Relaxed surfaces of Ni2Mn3O8 (P63mc)

Miller indices refer to the conventional cell with roughly a = 5.7 Å, c = 9.2 Å. A slab's termination, or an adsorbate's site, needn't be the most stable one. Unless it was free, the lattice is the bulk crystal's, which may come from another functional.

A (0001) slab (12 Mn, 8 Ni and 32 O atoms), relaxed in r2SCAN+rVV10+U with the first 26 atoms held:
52
Lattice="5.6881 0 0 -2.844 4.926 0 0 0 31.9539" pbc="T T F"
Ni 0 3.284 11.787
O 0 1.565 12.846
O -1.489 4.144 12.846
O 1.489 4.144 12.846
O 2.844 1.642 12.855
Mn 1.393 0.804 13.816
Mn 4.295 0.804 13.816
Mn 2.844 3.317 13.816
O 0 0 14.8
O 2.844 0.16 14.919
O 1.56 2.383 14.919
O 4.128 2.383 14.919
Ni 0 3.284 15.519
Ni 2.844 1.642 16.434
O 1.355 0.782 17.494
O 4.333 0.782 17.494
O 0 3.284 17.502
O 2.844 3.361 17.494
Mn 0 1.609 18.463
Mn -1.451 4.122 18.463
Mn 1.451 4.122 18.463
O 0 0 19.447
O -1.284 2.543 19.566
O 1.284 2.543 19.566
O 0 4.766 19.566
Ni 2.844 1.642 20.167
Ni 2.844 1.642 7.589
O 1.323 0.764 8.121
O 4.366 0.764 8.121
O 2.844 3.399 8.121
O 0 3.284 8.168
Mn 0 1.633 9.14
Mn -1.43 4.11 9.14
Mn 1.43 4.11 9.14
O 0 0 10.114
O -1.296 2.536 10.233
O 1.296 2.536 10.233
O 0 4.78 10.233
Ni 2.844 1.642 10.905
Ni 0 3.284 21.127
O 0 1.548 22.105
O 2.844 1.642 22.132
O -1.504 4.152 22.105
O 1.504 4.152 22.105
Mn 1.405 0.811 23.115
Mn 4.283 0.811 23.115
Mn 2.844 3.304 23.115
O 0 0 24.098
O 2.844 0.129 24.144
O 1.533 2.399 24.144
O 4.155 2.399 24.144
Ni 0 3.284 24.636

A (10-10) slab (18 Mn, 12 Ni and 48 O atoms), relaxed in r2SCAN+rVV10+U:
78
Lattice="5.6881 0 0 0 9.2945 0 0 0 28.8983" pbc="T T F"
O 1.416 8.762 7.396
O 4.272 8.762 7.396
O 0 6.455 7.675
O 2.844 6.474 7.733
Ni 0 0.467 8.137
Mn 2.844 0.527 8.078
Mn 1.442 7.276 8.557
Mn 4.247 7.276 8.557
O 1.398 1.557 8.687
O 4.29 1.557 8.687
Ni 0 4.992 8.797
O 0 8.264 9.443
O 2.844 8.103 9.598
O 2.844 3.449 9.801
O 0 3.477 9.804
O 1.42 6.004 10.066
O 4.268 6.004 10.066
Mn 1.493 2.408 10.36
Mn 4.195 2.408 10.36
O 2.844 1.311 11.028
Mn 2.844 6.886 11.018
O 0 1.361 11.161
Ni 0 4.891 11.293
Ni 0 8.699 11.287
O 1.283 3.392 12.006
O 4.405 3.392 12.006
O 1.567 7.944 12.043
O 4.121 7.944 12.043
O 2.844 5.909 12.715
Ni 2.844 0.201 12.761
Mn 0 2.234 12.847
Ni 2.844 3.966 12.918
O 0 5.902 12.914
O 1.353 1.22 13.645
O 4.335 1.22 13.645
Mn 1.405 6.863 13.633
Mn 4.283 6.863 13.633
O 2.844 7.956 14.272
O 0 3.161 14.501
O 0 7.826 14.453
O 2.844 3.249 14.644
O 1.372 5.871 15.226
O 4.316 5.871 15.226
Mn 1.394 2.152 15.258
Mn 4.294 2.152 15.258
O 0 1.174 16.005
O 2.844 1.189 16.107
Ni 2.844 4.792 16.111
Mn 0 6.821 16.072
Ni 2.844 8.517 16.089
O 1.568 3.254 16.823
O 4.12 3.254 16.823
O 1.286 7.923 16.99
O 4.402 7.923 16.99
Ni 0 3.937 17.616
Ni 0 0.197 17.73
Mn 2.844 2.156 17.775
O 0 5.895 17.754
O 2.844 5.826 17.902
O 1.491 1.224 18.649
O 4.197 1.224 18.649
Mn 1.491 6.895 18.598
Mn 4.197 6.895 18.598
O 2.844 7.904 19.226
O 0 7.993 19.203
O 2.844 3.248 19.295
O 0 3.336 19.412
Mn 1.447 2.295 20.209
Mn 4.241 2.295 20.209
O 1.389 5.952 20.253
O 4.299 5.952 20.253
Ni 0 8.915 20.743
Ni 0 4.802 20.751
Mn 2.844 4.864 20.806
O 2.844 1.449 21.017
O 0 1.39 21.059
O 1.415 3.77 21.451
O 4.273 3.77 21.451

A (10-12) slab (24 Mn, 16 Ni and 64 O atoms), relaxed in r2SCAN+rVV10+U with the first 38 atoms held:
104
Lattice="5.6881 0 0 0 13.5444 0 0 0 27.7547" pbc="T T F"
O 1.56 0.078 11.466
O 4.128 0.078 11.466
Mn 1.393 11.717 11.747
Mn 4.295 11.717 11.747
Ni 2.844 8.546 11.95
O 1.355 9.898 12.131
O 4.333 9.898 12.131
Ni 0 6.724 12.412
O 0 2.507 12.727
O 2.844 2.557 12.668
Mn 1.451 3.775 12.851
Mn 4.237 3.775 12.851
O 2.844 5.036 13.015
O 0 11.808 13.015
O 2.844 12.005 12.992
Ni 2.844 0.579 13.077
O 0 5.001 13.211
Mn 0 9.962 13.403
O 2.844 8.022 13.901
O 0 8.084 13.854
O 1.355 0.681 14.438
O 4.333 0.681 14.438
Mn 0 1.947 14.575
O 1.284 3.384 14.737
O 4.404 3.384 14.737
Ni 2.844 11.107 14.665
O 1.284 10.04 14.846
O 4.404 10.04 14.846
Mn 1.451 8.134 15.127
Mn 4.237 8.134 15.127
Ni 0 4.963 15.331
O 1.489 6.315 15.511
O 4.199 6.315 15.511
Ni 2.844 3.141 15.792
O 0 12.518 16.048
O 2.844 12.468 16.108
Mn 1.393 0.192 16.231
Mn 4.295 0.192 16.231
O 2.844 1.81 7.29
O 1.346 8.122 7.796
O 4.342 8.122 7.796
Ni 2.844 4.746 7.979
Mn 0 9.325 8.034
O 1.194 10.761 8.156
O 4.494 10.761 8.156
O 1.35 3.708 8.254
O 4.338 3.708 8.254
Mn 1.517 1.934 8.496
Mn 4.171 1.934 8.496
Ni 0 12.215 8.687
O 1.465 0.011 8.754
O 4.223 0.011 8.754
Ni 2.844 10.354 8.876
O 0 6.244 9.245
O 2.844 6.151 9.297
Mn 1.395 7.458 9.479
Mn 4.293 7.458 9.479
O 0 2.101 9.637
Ni 0 4.247 9.676
O 2.844 1.865 9.768
O 0 8.706 9.766
O 2.844 8.699 9.903
Mn 2.844 13.516 10.001
O 2.844 11.637 10.43
O 0 11.613 10.555
O 1.485 4.283 11.071
O 4.203 4.283 11.071
Mn 2.844 5.551 11.186
Ni 0 1.144 11.281
O 1.568 6.974 11.372
O 4.12 6.974 11.372
O 0 1.455 16.404
O 2.844 8.224 16.4
O 0 8.419 16.364
Ni 0 10.553 16.454
O 2.844 1.414 16.556
Mn 2.844 6.385 16.744
O 2.844 4.533 17.242
O 0 4.436 17.312
O 1.505 10.596 17.745
O 4.183 10.596 17.745
Mn 2.844 11.867 17.964
Ni 0 7.676 18.105
O 1.522 6.507 18.201
O 4.166 6.507 18.201
O 1.549 13.345 18.159
O 4.139 13.345 18.159
Ni 2.844 1.342 18.533
Mn 1.41 4.626 18.543
Mn 4.278 4.626 18.543
O 1.492 2.756 18.918
O 4.196 2.756 18.918
Ni 0 13.066 19.347
Ni 2.844 6.967 19.611
Mn 1.406 10.084 19.619
Mn 4.282 10.084 19.619
O 2.844 4.979 19.749
O 0 8.833 19.667
O 0 4.602 19.788
O 2.844 11.372 19.763
Mn 0 2.598 19.852
O 2.844 8.843 19.858
O 0 11.269 20.01
O 0 1.059 20.523

A (10-13) slab (24 Mn, 16 Ni and 64 O atoms, net moment 0.6 μB), relaxed in r2SCAN+rVV10+U with the first 45 atoms held:
104
Lattice="5.6881 0 0 2.844 17.4579 0 0 0 26.165" pbc="T T F"
O 5.688 6.687 10.972
O 4.199 11.628 11.046
O 7.177 11.628 11.046
Mn 4.237 13.488 11.021
Mn 7.139 13.488 11.021
O 4.404 15.411 11.115
O 6.972 15.411 11.115
Ni 2.844 16.494 11.144
O 2.844 6.615 11.157
O 1.489 2.139 11.524
O 4.199 2.139 11.524
Mn 2.844 3.355 11.905
O 1.56 4.733 12.341
O 4.128 4.733 12.341
Mn 2.844 11.445 12.306
O 2.844 13.331 12.283
O 5.688 13.529 12.298
O 5.688 9.445 12.419
O 2.844 9.515 12.385
O 5.688 0.091 12.822
O 2.844 0.152 12.774
Ni 5.688 15.591 12.792
Mn 1.451 1.312 13.189
Mn 4.237 1.312 13.189
Ni 2.844 6.167 13.23
Ni 5.688 4.29 13.329
O 2.844 2.517 13.594
Mn 4.295 9.318 13.644
Mn 7.081 9.318 13.644
O 1.355 7.459 13.668
O 4.333 7.459 13.668
O 4.128 11.241 13.737
O 7.249 11.241 13.737
O 5.688 2.445 13.78
Ni 5.688 12.324 13.766
O 4.199 15.427 14.147
O 7.177 15.427 14.147
Mn 2.844 16.643 14.527
Mn 5.688 7.275 14.929
O 5.688 9.161 14.906
O 2.844 9.359 14.921
O 1.284 0.563 14.964
O 4.404 0.563 14.964
O 2.844 5.275 15.042
O 5.688 5.346 15.008
O 5.688 0.28 7.292
O 2.844 0.788 7.372
Mn 1.41 0.347 8.436
Mn 4.279 0.347 8.436
Ni 2.844 14.872 8.389
O 4.395 15.87 8.375
O 6.982 15.87 8.375
Ni 2.844 2.982 8.646
O 1.24 2.183 8.794
O 4.448 2.183 8.794
O 1.343 6.454 8.976
O 4.345 6.454 8.976
Mn 5.688 7.608 9.418
O 2.844 0.039 9.739
Mn 5.688 15.644 9.678
O 5.688 0.255 9.76
O 2.844 13.6 9.777
O 5.688 13.679 9.783
O 4.489 8.977 9.891
O 6.888 8.977 9.891
O 5.688 4.353 10.126
Ni 5.688 2.31 10.208
O 2.844 4.247 10.153
Mn 1.398 5.506 10.523
Mn 4.29 5.506 10.523
Ni 2.844 8.498 10.573
Ni 5.688 10.331 10.683
Ni 5.688 16.838 14.899
Ni 2.844 11.396 15.424
O 2.844 13.404 15.397
O 5.688 13.313 15.487
Ni 5.688 2.063 15.692
Mn 4.246 14.53 15.907
Mn 7.13 14.53 15.907
O 2.844 15.776 16.246
Mn 1.442 5.164 16.314
Mn 4.246 5.164 16.314
O 1.314 7.11 16.349
O 4.375 7.11 16.349
O 1.314 3.282 16.359
O 4.374 3.282 16.359
O 5.688 15.654 16.396
Ni 2.844 8.248 16.453
O 4.341 11.135 16.739
O 7.035 11.135 16.739
Mn 5.688 12.385 17.179
Mn 2.844 2.944 17.356
O 2.844 5.054 17.542
O 5.688 5.303 17.576
O 4.362 13.699 17.589
O 7.014 13.699 17.589
Ni 5.688 7.242 17.825
O 2.844 9.091 18.232
Mn 4.256 10.302 18.436
Mn 7.12 10.302 18.436
O 5.688 9.048 18.453
Ni 2.844 13.155 18.493
O 5.688 11.523 18.853
O 2.844 11.385 19.106
